Relaxed surfaces of Pd3S2 (R32)

Miller indices refer to the conventional cell with roughly a = 6.2 Å, c = 7.7 Å. A slab's termination, or an adsorbate's site, needn't be the most stable one. Unless it was free, the lattice is the bulk crystal's, which may come from another functional.

A (01-12) slab (30 Pd and 20 S atoms), relaxed in r2SCAN with the first 20 atoms held:
50
Lattice="7.5854 0 0 2.4509 7.1785 0 0 0 29.2366" pbc="T T F"
S 3.03 1.066 11.813
S 8.048 4.656 11.813
S 6.774 1.135 11.928
S 4.206 4.724 11.928
Pd 6.127 3.406 12.635
Pd 3.56 6.995 12.635
Pd 4.833 1.113 13.448
Pd 2.266 4.702 13.448
Pd 7.421 1.597 14.261
Pd 4.854 5.186 14.261
S 5.481 2.942 14.967
S 2.914 6.532 14.967
S 1.639 3.011 15.082
S 6.657 6.6 15.082
Pd 3.56 1.693 15.789
Pd 8.578 5.282 15.789
Pd 7.284 2.989 16.602
Pd 4.717 6.578 16.602
Pd 2.287 3.473 17.415
Pd 7.305 7.062 17.415
S 4.517 0.987 7.699
Pd 7.861 3.921 7.677
S 2.499 5.05 7.83
Pd 8.997 7.171 7.894
S 8.101 1.641 8.165
Pd 3.809 2.942 8.518
Pd 6.38 6.232 8.613
S 5.848 4 8.829
Pd 2.131 0.968 9.659
Pd 3.969 5.423 9.742
Pd 8.881 5.256 9.796
Pd 7.474 2.691 10.228
Pd 2.575 3.229 11.134
Pd 7.238 6.881 11.168
S 2.911 1.208 18.069
S 7.932 4.808 18.07
S 6.636 1.333 18.246
S 4.069 4.904 18.218
Pd 6.013 3.612 19.042
Pd 3.464 7.153 19.01
Pd 4.751 1.256 19.781
Pd 2.206 4.831 19.785
Pd 7.476 1.872 20.642
Pd 4.899 5.463 20.76
Pd 2.666 2.423 21.124
Pd 7.703 6.011 21.125
S 4.878 3.193 21.186
S 2.365 6.777 21.173
S 3.429 0.204 21.531
S 8.424 3.779 21.527
